Relaxed structures: amorphous SiO2/HfO2 with an oxide layer of 50% Eu and 50% Ta

Each slab has the added oxide between SiO2 below and HfO2 above. Learned potentials melted, quenched and relaxed it. DFT then relaxed only its middle, for up to 12 steps.

A slab (Eu4Hf24O112Si24Ta4), relaxed in r2SCAN:
168
Lattice="10.5 0 0 0 10.5 0 0 0 29" pbc="T T F"
O 3.506 0.895 5.037
O 6.03 0.002 5.164
O 0.724 1.404 5.188
O 8.492 1.073 5.265
O 3.828 8.836 5.476
Si 4.524 10.298 5.7
Si 2.151 1.126 5.92
Si 9.848 1.529 6.045
O 1.508 7.546 6.038
Si 7.138 0.727 6.11
O 4.62 3.964 6.149
O 7.426 4.479 6.093
O 1.972 4.996 6.246
O 9.909 5.659 6.328
O 9.697 3.078 6.451
Si 2.565 8.672 6.52
O 1.912 10.171 6.642
O 6.497 2.115 6.681
Si 0.924 6.165 6.712
O 2.488 2.455 6.816
Si 6.124 3.7 6.752
Si 3.104 3.962 6.817
Si 8.919 4.444 6.799
O 4.598 0.019 7.338
O 7.571 10.186 7.294
O 9.974 0.565 7.358
O 3.237 8.404 7.995
Si 8.942 10.105 8.176
O 6.092 4.233 8.296
O 3.309 4.565 8.282
O 0.801 6.593 8.281
O 8.658 4.427 8.418
O 9.435 8.549 8.41
Si 4.135 9.627 8.623
Si 4.644 3.975 9.132
Si 10.375 7.503 9.269
O 3.15 0.09 9.527
O 8.665 0.37 9.559
O 4.536 2.489 9.731
O 5.2 9.033 9.715
Si 8.451 5.213 9.776
O 9.304 6.543 9.938
O 6.981 5.777 10.021
O 4.807 4.665 10.595
O 0.658 8.013 10.627
O 9.107 4.206 10.868
Si 3.028 0.212 11.139
Si 8.212 0.725 11.068
O 6.929 1.645 11.239
Si 5.926 5.734 11.244
Si 4.792 8.507 11.225
O 4.801 6.916 11.262
O 1.593 0.851 11.563
O 3.354 9.159 11.637
Hf 5.212 2.727 11.682
O 8.092 9.737 11.748
O 9.495 1.348 11.841
O 4.197 0.962 11.986
Si 9.993 4.505 12.164
O 0.512 5.783 12.169
Si 0.455 7.449 12.175
O 6.444 4.473 12.287
O 0.565 3.274 12.416
O 7.043 6.612 12.388
O 5.814 8.933 12.418
Si 0.442 1.582 12.457
O 9.489 7.832 12.776
O 3.904 3.456 12.98
Ta 7.692 8.428 13.001
O 1.505 8.034 13.239
O 8.921 4.666 13.368
Si 7.397 5.295 13.469
O 0.602 1.273 14.014
O 6.258 1.948 13.991
Eu 2.203 3.991 14.031
Eu 4.95 10.421 14.045
O 7.36 9.469 14.521
O 7.747 6.643 14.605
O 6.611 4.496 14.729
O 2.302 5.877 15.023
Hf 2.369 7.769 15.001
O 4.149 8.562 15.087
O 3.405 1.046 15.246
Ta 6.836 2.662 15.569
O 8.256 1.25 15.777
Eu 0.161 0.468 16.001
O 5.914 0.045 16.127
Si 7.571 10.251 16.094
O 2.231 3.141 16.226
Si 3.573 2.192 16.296
O 5.015 3.05 16.261
O 8.28 3.968 16.305
Ta 7.144 5.872 16.291
O 5.431 6.357 16.344
O 1.451 9.013 16.303
O 9.012 9.415 16.309
Eu 5.07 8.543 17.234
O 7.608 7.304 17.524
O 3.083 7.352 17.692
O 10.476 2.201 17.792
O 3.637 1.998 17.931
O 6.939 2.313 17.87
O 7.351 10.05 17.916
O 0.035 4.726 18.075
O 6.904 4.843 18.124
O 0.1 7.544 18.072
O 3.374 9.873 18.075
O 3.518 4.59 18.207
O 0.159 10.072 18.203
Hf 1.702 3.538 18.273
Hf 8.817 3.501 18.261
Ta 1.788 8.703 18.315
Hf 8.964 8.768 18.335
Hf 5.258 3.494 18.479
O 5.297 7.257 19.262
Hf 6.995 0.842 19.502
Hf 3.533 6.188 19.453
Hf 3.603 0.711 19.57
Hf 0.031 0.993 19.596
Hf 0.032 6.149 19.556
Hf 7.003 6.265 19.593
O 8.745 2.04 19.683
O 1.782 2.067 19.656
O 5.286 2.075 19.835
O 8.738 7.323 19.805
O 1.829 7.362 19.823
O 8.774 4.78 19.934
O 1.73 4.825 19.97
O 5.294 4.835 20.047
O 1.816 10.007 20.013
O 8.794 10.04 20.006
O 5.328 10.104 19.98
O 0.039 0.712 21.647
O 0.041 5.96 21.643
O 3.526 5.961 21.644
O 7.03 5.96 21.639
O 3.534 0.71 21.651
O 7.038 0.711 21.653
O 0.04 3.434 21.846
O 3.537 3.434 21.844
O 7.042 3.435 21.841
O 0.034 8.686 21.839
O 3.533 8.685 21.845
O 7.035 8.684 21.836
Hf 8.791 4.549 22.128
Hf 1.788 4.551 22.132
Hf 5.287 4.55 22.125
Hf 1.783 9.802 22.132
Hf 5.285 9.802 22.135
Hf 8.786 9.802 22.131
Hf 0.04 1.963 23.235
Hf 3.539 1.965 23.235
Hf 7.04 1.967 23.235
Hf 0.034 7.216 23.229
Hf 3.531 7.212 23.229
Hf 7.033 7.215 23.224
O 1.786 0.671 23.607
O 5.288 0.672 23.608
O 8.793 0.671 23.605
O 1.784 5.922 23.605
O 5.281 5.921 23.594
O 8.784 5.924 23.595
O 1.79 3.114 23.662
O 5.291 3.114 23.655
O 8.789 3.115 23.662
O 1.78 8.364 23.659
O 5.285 8.362 23.657
O 8.781 8.364 23.656

A slab (Eu4Hf24O112Si24Ta4), relaxed in r2SCAN:
168
Lattice="10.5 0 0 0 10.5 0 0 0 30" pbc="T T F"
O 4.682 3.587 5.477
O 3.889 1.062 5.561
O 7.399 4.626 5.589
O 5.248 6.187 5.555
O 4.439 8.883 5.652
O 2.062 2.992 5.914
O 0.279 1.008 5.994
Si 5.783 4.693 5.973
Si 3.622 2.554 6.2
O 9.86 3.636 6.165
O 9.553 6.292 6.323
Si 5.192 7.603 6.349
O 8.658 9.953 6.25
Si 4.602 10.347 6.359
O 6.201 0.14 6.526
Si 0.587 2.57 6.486
Si 8.778 4.847 6.49
O 6.732 8.081 6.627
O 0.325 8.695 6.761
Si 10.162 10.208 6.791
Si 7.301 9.563 7.029
Si 10.303 7.266 7.415
O 5.727 4.439 7.565
O 4.367 7.405 7.72
O 3.867 2.398 7.82
O 4.069 10.345 7.904
O 8.222 4.952 8.036
O 1.017 6.368 8.031
O 0.714 2.523 8.102
O 10.142 0.188 8.345
O 7.586 9.566 8.632
Si 6.739 4.906 8.723
O 9.318 7.638 8.659
Si 4.22 1.172 8.846
Si 10.347 1.604 9.113
O 8.809 2.168 9.244
Si 4.479 6.776 9.193
O 3.25 5.719 9.334
O 5.981 6.185 9.341
O 5.681 1.336 9.538
Si 1.642 5.912 9.497
Si 8.544 8.687 9.618
O 6.894 3.905 9.958
O 3.171 1.012 10.096
O 1.121 4.536 10.219
O 4.321 7.868 10.355
O 0.513 1.953 10.529
Si 8.118 2.998 10.456
O 1.329 7.109 10.551
O 9.509 9.588 10.602
O 7.601 7.872 10.675
Si 6.108 1.14 11.109
Si 0.345 3.474 11.167
O 9.264 3.895 11.166
O 6.465 10.105 11.348
O 7.419 1.99 11.512
Si 3.436 0.764 11.703
Si 4.195 8.206 11.926
Si 7.021 8.722 11.945
O 4.83 1.553 12.016
O 3.695 9.713 12.011
Si 1.379 7.23 12.178
Si 9.777 9.576 12.233
O 2.986 7.339 12.618
O 5.693 8.012 12.6
O 0.484 8.536 12.556
O 2.276 1.184 12.694
O 0.682 3.142 12.716
O 10.194 0.538 12.785
O 8.344 9.037 12.842
O 0.858 5.905 12.918
Si 0.845 1.593 13.322
Eu 9.583 5.834 14.402
O 7.8 4.447 14.681
O 4.662 5.876 14.78
O 0.783 1.702 14.891
Eu 2.38 5.395 14.867
O 5.433 3.075 15.094
O 8.445 7.54 15.183
O 0.741 7.129 15.307
O 8.174 10.418 15.443
Ta 6.141 4.922 15.472
O 0.326 4.466 15.593
Eu 7.902 2.021 15.743
O 2.858 3.381 15.91
O 2.797 8.938 16.089
Ta 8.347 8.837 16.465
Hf 0.901 2.833 16.561
Eu 4.683 7.743 16.605
O 6.517 6.346 16.674
Ta 1.302 8.149 16.749
O 10.264 9.34 16.728
Ta 4.506 2.65 16.781
O 2.774 6.38 16.808
O 6.448 9.076 16.955
O 3.739 0.985 17.098
O 6.296 1.509 17.093
O 9.619 1.932 17.121
O 5.947 4.075 17.238
O 1.424 1.662 18.22
O 8.681 7.622 18.169
O 3.796 3.718 18.315
O 8.367 4.867 18.322
O 1.028 4.348 18.378
O 1.034 7.011 18.431
Hf 6.184 10.498 18.424
O 4.458 9.267 18.547
O 8.218 10.182 18.517
Hf 10.151 0.493 18.594
O 4.657 6.514 18.602
O 1.402 9.61 18.574
Hf 6.575 5.519 18.707
Hf 2.791 5.62 18.748
Hf 3.008 0.429 18.971
Hf 9.943 5.708 19.008
O 4.983 1.333 19.387
O 10.046 1.78 20.007
O 6.646 7.123 20.007
Hf 8.27 8.476 19.993
Hf 1.023 3.024 20.089
Hf 4.72 8.05 20.147
Hf 4.436 3.07 20.185
O 6.011 4.345 20.242
O 2.847 7.098 20.187
Hf 1.156 8.311 20.166
O 2.723 1.856 20.376
O 9.879 7.172 20.409
O 6.397 9.603 20.386
O 9.992 9.674 20.4
O 2.861 4.455 20.519
O 10.185 4.535 20.565
O 2.943 9.605 20.597
O 1.15 3.251 22.192
O 4.648 3.25 22.192
O 8.144 3.252 22.195
O 1.159 8.501 22.188
O 4.66 8.5 22.193
O 8.155 8.502 22.189
O 1.152 0.53 22.382
O 4.653 0.529 22.389
O 8.152 0.533 22.386
O 1.153 5.779 22.386
O 4.655 5.78 22.388
O 8.154 5.78 22.387
Hf 2.903 4.666 22.673
Hf 6.402 4.665 22.676
Hf 9.902 4.666 22.675
Hf 2.902 9.916 22.672
Hf 6.403 9.916 22.675
Hf 9.902 9.917 22.668
Hf 1.15 2.002 23.775
Hf 4.649 2.004 23.777
Hf 8.149 2.002 23.779
Hf 1.156 7.254 23.774
Hf 4.657 7.253 23.779
Hf 8.156 7.253 23.776
O 2.898 3.301 24.149
O 9.895 3.298 24.149
O 9.905 8.549 24.141
O 2.907 8.552 24.149
O 2.897 0.858 24.198
O 6.401 0.855 24.203
O 9.902 0.855 24.199
O 6.393 3.298 24.152
O 2.905 6.11 24.198
O 6.407 6.106 24.203
O 9.906 6.107 24.202
O 6.408 8.549 24.151

A slab (Eu4Hf24O112Si24Ta4), relaxed in r2SCAN:
168
Lattice="10.5 0 0 0 10.5 0 0 0 30" pbc="T T F"
O 6.337 0.711 5.531
O 6.951 3.549 5.461
O 4.456 2.57 5.832
O 8.089 6.135 5.787
O 9.718 8.455 5.843
Si 6.037 2.273 5.972
O 7.079 8.586 6.013
O 1.895 8.942 5.995
O 0.237 0.528 6.138
Si 7.242 4.876 6.433
Si 8.378 7.651 6.379
Si 0.393 9.435 6.437
O 2.039 2.406 6.468
O 3.613 6.975 6.522
O 4.548 9.423 6.502
Si 6.135 9.835 6.452
O 5.799 5.492 6.827
Si 3.227 8.515 6.85
Si 0.662 1.818 7.044
O 9.952 2.892 6.959
Si 3.451 2.865 7.087
O 3.433 4.455 7.369
Si 4.321 5.8 7.393
O 6.229 2.314 7.57
O 8.01 4.345 7.778
O 6.647 10.227 7.95
O 8.595 7.397 7.966
O 0.296 9.447 8.05
Si 8.977 3.139 8.242
O 2.76 8.645 8.424
O 3.767 2.085 8.504
Si 6.831 1.205 8.571
O 0.946 1.65 8.655
O 8.358 1.677 8.673
O 4.397 6.359 8.889
Si 1.286 8.733 9.111
O 0.512 7.299 9.288
Si 9.37 7.234 9.411
O 9.778 3.352 9.641
O 5.953 1.79 9.914
Si 4.487 2.518 9.851
Si 0.621 2.471 9.991
O 4.759 4.081 9.995
O 8.988 5.8 10.068
O 1.621 3.716 10.223
Si 4.379 5.609 10.329
O 7.528 0.147 10.445
O 9.028 8.454 10.451
O 1.484 9.527 10.52
O 3.486 2.018 10.958
O 2.922 5.778 11.062
O 0.566 1.392 11.228
Si 7.92 9.339 11.246
O 5.599 6.056 11.259
Si 1.758 4.709 11.499
Si 9.138 5.161 11.588
O 6.713 8.327 11.596
Si 1.314 0.013 11.795
O 0.272 5.276 11.94
Eu 7.294 1.789 11.988
O 8.69 3.662 12.114
Si 6.624 6.841 12.217
O 8.099 6.182 12.357
O 2.671 0.448 12.65
O 2.344 3.767 12.683
O 8.229 10.081 12.738
O 5.3 2.203 12.82
Ta 3.444 2.186 12.884
O 0.58 9.745 13.031
O 5.915 6.968 13.648
O 0.346 1.471 14.345
O 4.213 5.098 14.405
O 7.632 1.509 14.526
Eu 9.456 3.152 14.516
Si 0.754 10.451 14.537
O 5.895 9.738 14.553
Ta 7.727 9.933 14.664
O 3.449 2.589 14.8
O 7.972 4.913 14.792
Si 4.897 6.522 14.785
O 8.294 8.157 14.927
O 3.787 7.643 15.126
O 2.186 10.164 15.292
Si 4.05 3.905 15.514
O 10.098 9.742 15.486
Hf 4.093 9.675 15.575
O 0.462 3.88 15.805
O 5.593 3.584 16.054
O 5.693 6.246 16.196
O 0.732 7.133 16.275
Hf 6.494 1.713 16.394
Ta 7.209 5.033 16.403
Ta 9.66 8.016 16.357
O 4.714 0.856 16.523
O 7.651 10.468 16.613
O 3.13 4.437 16.729
O 7.969 3.213 16.826
O 8.44 6.546 16.913
Eu 2.788 7.047 17.362
O 3.952 8.954 17.374
Hf 1.3 3.728 17.459
O 9.294 8.657 18.154
O 6.646 1.606 18.447
O 1.366 1.919 18.45
O 10.095 4.434 18.363
Eu 2.755 0.041 18.474
O 7.28 5.101 18.529
O 1.575 8.627 18.524
O 6.729 8.63 18.608
O 9.184 1.54 18.653
O 2.023 5.285 18.755
Hf 8.006 10.358 18.802
Hf 7.928 6.981 18.948
Hf 8.286 3.326 18.994
O 4.237 6.899 19.613
O 4.386 3.364 19.833
O 4.451 10.436 19.871
O 9.633 6.83 19.974
Hf 0.139 1.487 20.093
Hf 0.353 5.123 20.132
Hf 5.383 8.531 20.098
Hf 0.383 8.56 20.071
O 9.581 10.161 20.15
Hf 5.536 1.748 20.162
Hf 3.477 5.047 20.23
O 9.719 3.327 20.481
O 1.557 10.442 20.518
O 6.907 10.466 20.534
O 7.027 3.095 20.566
O 6.85 7.123 20.615
O 1.855 3.75 20.669
O 1.607 6.823 20.681
O 0.401 1.665 22.212
O 5.649 1.665 22.218
O 0.401 5.166 22.213
O 5.65 5.165 22.219
O 0.401 8.665 22.214
O 5.651 8.664 22.218
O 2.928 1.66 22.414
O 8.176 1.66 22.414
O 2.928 5.16 22.412
O 8.177 5.161 22.413
O 2.929 8.661 22.41
O 8.178 8.659 22.414
Hf 1.815 3.41 22.697
Hf 7.064 3.411 22.702
Hf 1.815 6.91 22.696
Hf 7.064 6.91 22.702
Hf 1.816 10.41 22.697
Hf 7.065 10.409 22.703
Hf 4.401 1.659 23.803
Hf 9.653 1.66 23.797
Hf 4.4 5.16 23.802
Hf 9.652 5.16 23.799
Hf 4.4 8.659 23.801
Hf 9.653 8.658 23.8
O 0.448 3.412 24.169
O 3.255 3.411 24.224
O 5.697 3.412 24.176
O 8.508 3.411 24.224
O 0.448 6.913 24.171
O 3.255 6.91 24.224
O 5.696 6.913 24.176
O 8.507 6.909 24.227
O 0.448 10.414 24.17
O 3.256 10.41 24.225
O 5.696 10.412 24.175
O 8.508 10.41 24.226

A slab (Eu4Hf24O112Si24Ta4), relaxed in r2SCAN:
168
Lattice="10.5 0 0 0 10.5 0 0 0 30" pbc="T T F"
O 7.549 8.555 5.451
O 9.002 6.321 5.632
O 10.416 8.448 5.588
O 5.518 10.246 5.795
O 6.22 2.295 5.982
Si 8.935 7.883 5.992
O 3.552 1.296 6.092
O 8.865 1.651 6.176
O 2.024 6.709 6.245
O 2.268 9.375 6.204
O 0.997 1.225 6.321
O 8.237 4.099 6.442
O 0.493 4.634 6.391
Si 5.123 1.172 6.473
Si 1.264 8.144 6.491
Si 6.49 9.203 6.53
Si 2.34 0.419 6.727
Si 7.66 2.62 6.694
Si 9.44 5.14 6.66
Si 10.136 1.412 7.146
Si 1.809 5.321 7.111
O 3.163 4.462 7.413
O 5.609 8.139 7.385
O 8.773 8.165 7.6
O 7.305 10.165 7.578
O 9.89 0.076 8.024
O 0.75 8.021 8.04
O 5.156 1.197 8.11
O 9.471 5.821 8.138
O 10.246 2.674 8.174
O 2.434 0.303 8.336
O 7.465 2.416 8.299
Si 8.641 9.618 8.302
O 1.423 5.681 8.664
O 5.323 3.706 8.811
Si 4.047 4.688 8.805
O 4.529 6.225 8.817
Si 0.167 6.698 8.837
Si 5.025 7.752 8.861
Si 6.013 2.256 9.007
O 3.753 8.69 9.278
Si 2.902 10.004 9.696
Si 10.486 2.68 9.797
O 6.235 7.842 9.917
O 8.337 9.479 9.879
O 3.2 4.576 10.146
O 1.566 2.558 10.293
O 10.203 7.133 10.28
O 10.032 4.127 10.407
O 6.132 1.733 10.521
O 3.924 0.376 10.627
O 9.644 1.568 10.624
O 1.651 9.619 10.65
Si 7.227 8.74 10.808
Si 2.49 3.593 11.164
Si 5.327 0.601 11.375
O 6.262 9.794 11.579
Si 9.611 7.27 11.773
O 8.068 7.786 11.807
O 3.751 3.035 11.987
Si 10.328 4.365 11.99
O 1.488 4.408 12.211
Si 1.202 9.555 12.237
Si 9.689 1.406 12.275
O 9.644 5.761 12.396
O 0.052 8.369 12.477
O 0.504 0.493 12.597
O 9.947 2.997 12.801
O 8.375 0.796 12.928
O 5.106 1.125 12.918
O 2.361 9.12 13.234
Si 4.312 2.514 13.423
O 5.62 3.272 14.105
O 3.11 2.446 14.42
Eu 6.913 0.931 14.541
O 0.593 5.991 14.711
Eu 1.636 4.052 14.923
O 7.687 5.748 14.883
Eu 2.002 7.662 14.863
O 8.075 2.82 15.042
Ta 6.844 4.239 15.386
O 5.082 10.215 15.518
O 3.093 5.737 15.566
O 10.492 8.302 15.786
O 9.716 0.692 16.008
O 10.38 3.866 16.247
Eu 9.568 6.004 16.278
O 2.382 0.728 16.621
O 5.539 4.686 16.728
O 7.254 1.197 16.781
O 2.795 8.629 16.822
Ta 9.649 9.526 16.819
Hf 9.142 2.463 16.88
Ta 3.994 10.153 16.966
O 2.63 3.518 17.13
O 7.952 4.194 17.107
O 8.001 8.692 17.064
Hf 3.741 5.175 17.309
O 4.483 1.348 17.947
Ta 2.337 1.919 18.09
O 0.484 2.328 18.34
O 0.52 6.7 18.402
O 3.343 6.789 18.417
O 0.168 9.549 18.418
O 5.489 9.559 18.419
O 8.392 6.437 18.457
Hf 6.658 1.094 18.596
O 5.92 6.476 18.752
Hf 1.936 8.158 18.841
O 8.542 2.182 18.875
O 6.121 3.018 18.912
Hf 7.097 4.795 18.881
Hf 7.202 8.131 18.924
O 2.833 10.073 19.006
O 7.955 10.143 19.345
O 3.767 4.612 19.389
O 2.856 2.129 19.913
Hf 9.859 6.315 20.012
Hf 10.011 2.921 20.125
O 8.649 4.548 20.096
Hf 4.613 2.986 20.224
Hf 4.459 6.413 20.157
Hf 4.403 9.736 20.228
Hf 9.715 9.746 20.255
O 8.599 7.974 20.368
O 3.242 8.056 20.482
O 5.55 1.02 20.581
O 0.563 4.615 20.624
O 0.592 8.162 20.602
O 5.796 8.188 20.628
O 0.121 1.049 20.7
O 5.825 4.74 20.733
O 4.565 2.868 22.301
O 9.817 2.871 22.291
O 4.566 6.365 22.3
O 9.817 6.364 22.29
O 4.57 9.865 22.298
O 9.82 9.863 22.29
O 1.845 2.86 22.492
O 7.092 2.864 22.495
O 1.845 6.359 22.494
O 7.094 6.362 22.496
O 1.847 9.86 22.489
O 7.095 9.863 22.491
Hf 0.735 1.109 22.774
Hf 5.982 1.112 22.784
Hf 0.731 4.61 22.777
Hf 5.98 4.614 22.786
Hf 0.734 8.109 22.775
Hf 5.983 8.113 22.784
Hf 3.315 2.859 23.885
Hf 8.569 2.863 23.878
Hf 3.317 6.359 23.885
Hf 8.57 6.361 23.879
Hf 3.317 9.859 23.882
Hf 8.571 9.861 23.876
O 9.864 1.115 24.244
O 9.865 8.111 24.247
O 2.17 1.108 24.306
O 4.613 1.113 24.256
O 7.425 1.112 24.305
O 2.169 4.607 24.307
O 4.61 4.614 24.259
O 7.423 4.612 24.309
O 9.863 4.615 24.252
O 2.17 8.111 24.306
O 4.612 8.112 24.255
O 7.424 8.114 24.307

A slab (Eu4Hf24O112Si24Ta4), relaxed in r2SCAN:
168
Lattice="10.5 0 0 0 10.5 0 0 0 29" pbc="T T F"
O 5.884 4.93 5.014
O 6.747 2.186 5.1
O 7.482 9.965 5.166
O 4.007 6.961 5.298
O 6.456 7.503 5.312
O 4.28 2.982 5.463
O 2.08 8.963 5.506
O 2.395 1.121 5.582
O 1.597 6.34 5.636
Si 5.82 3.424 5.67
O 1.711 3.65 5.666
Si 5.43 6.338 5.742
Si 7.099 0.85 5.967
Si 2.645 7.499 5.988
O 8.898 7.745 6.025
Si 7.484 8.54 5.978
Si 2.865 2.581 6.103
O 9.919 5.189 6.085
Si 1.023 4.974 6.277
Si 1.762 10.338 6.337
O 0.201 0.15 6.666
O 5.765 0.5 6.866
Si 9.241 6.435 6.915
O 8.332 1.097 6.986
O 6.34 3.605 7.211
O 5.428 6.012 7.357
O 7.07 8.876 7.526
O 7.943 5.783 7.606
O 2.886 7.628 7.592
O 3.097 2.569 7.702
Si 9.657 0.679 7.797
O 2.472 10.2 7.781
O 1.308 4.886 7.879
Si 6.574 5.019 7.993
O 10.321 6.966 8.036
Si 6.027 9.979 8.117
Si 3.154 8.936 8.514
O 10.076 2.051 8.591
Si 2.365 3.794 8.612
O 4.735 9.194 8.645
O 9.544 10.068 8.929
O 6.679 0.202 9.371
O 3.55 4.389 9.521
O 6.419 4.753 9.54
Si 10.101 6.828 9.651
O 1.45 3.197 9.763
O 9.266 5.476 9.934
O 2.751 8.503 10.024
Si 0.061 2.528 10.083
O 9.044 7.951 10.197
Si 9.403 9.495 10.426
O 0.988 6.735 10.474
O 7.189 2.38 10.552
Si 6.988 0.77 10.841
Si 6.538 3.832 10.845
O 0.375 1.345 11.108
Si 2.355 7.361 11.13
O 9.83 3.493 11.237
Si 3.556 4.502 11.168
O 0.309 9.383 11.233
O 8.369 10.44 11.286
Si 9.051 4.955 11.445
O 3.407 6.103 11.352
O 5.056 3.792 11.529
O 7.53 4.598 11.837
Si 1.114 0.105 11.936
O 2.674 0.351 11.857
O 5.894 0.626 11.959
O 2.679 3.562 12.15
Eu 4.161 1.701 12.644
O 9.542 5.981 12.558
O 2.305 7.966 12.626
Eu 0.539 2.747 13.302
O 0.537 0.367 13.421
O 7.69 8.317 13.815
O 8.97 2.095 14.082
O 0.532 4.781 14.206
Eu 9.019 10.162 14.199
Ta 9.641 6.053 14.538
O 10.351 7.944 14.506
Hf 3.052 8.132 14.474
O 4.908 8.595 14.464
O 4.219 0.914 14.656
O 8.315 4.635 14.724
O 1.811 2.485 15.091
O 6.549 2.467 15.08
Si 8.11 3.045 15.105
Ta 6.609 8.134 15.273
O 5.898 6.385 15.471
O 2.062 9.467 15.515
O 3.254 6.625 15.738
O 6.829 10.135 15.665
Hf 2.605 0.894 15.937
Eu 1.953 4.755 15.987
Ta 5.636 1.09 16.128
O 8.473 7.152 16.052
O 0.248 6.172 16.235
O 9.702 9.864 16.254
Ta 10.432 8.194 16.519
O 8.669 2.875 16.601
O 4.012 2.191 16.783
O 4.292 10.216 16.944
Hf 4.904 6.168 17.174
O 3.789 4.649 17.597
O 6.443 7.824 17.594
O 6.519 1.591 17.773
O 6.678 4.927 17.757
O 1.401 8.423 17.836
O 1.343 4.003 17.934
O 1.986 0.977 17.984
Hf 7.964 6.467 18.081
O 9.567 7.71 18.269
Hf 3.111 2.927 18.445
Hf 7.971 3.291 18.401
Hf 3.182 9.389 18.383
O 4.141 7.589 18.565
O 9.117 4.959 18.817
O 9.758 2.536 19.246
Hf 0.509 1.043 19.613
Hf 0.406 4.438 19.601
Hf 5.892 8.303 19.637
O 4.585 9.947 19.648
O 9.909 9.979 19.649
Hf 5.883 1.104 19.7
O 4.404 2.357 19.697
Hf 0.419 8.254 19.676
O 7.185 6.76 19.931
O 1.174 6.294 19.974
O 7.172 2.632 20.105
O 1.745 2.826 20.117
O 1.919 9.703 20.053
O 7.047 9.845 20.08
O 0.607 1.081 21.735
O 5.858 1.078 21.737
O 0.603 4.568 21.745
O 5.854 4.568 21.739
O 0.605 8.067 21.734
O 5.856 8.068 21.732
O 3.131 1.071 21.926
O 8.381 1.075 21.933
O 3.127 4.567 21.939
O 8.379 4.571 21.942
O 3.127 8.065 21.923
O 8.378 8.073 21.93
Hf 2.011 2.818 22.225
Hf 7.263 2.822 22.227
Hf 2.011 6.315 22.224
Hf 7.263 6.321 22.221
Hf 2.015 9.819 22.212
Hf 7.266 9.823 22.22
Hf 4.597 1.068 23.316
Hf 9.851 1.072 23.32
Hf 4.598 4.566 23.322
Hf 9.847 4.57 23.328
Hf 4.596 8.066 23.311
Hf 9.847 8.071 23.317
O 0.639 2.818 23.698
O 5.887 2.82 23.696
O 0.637 6.323 23.696
O 3.449 6.321 23.747
O 5.887 6.32 23.688
O 8.697 6.326 23.75
O 0.639 9.823 23.679
O 3.448 9.816 23.737
O 5.887 9.819 23.684
O 8.7 9.822 23.748
O 3.448 2.814 23.751
O 8.699 2.821 23.755
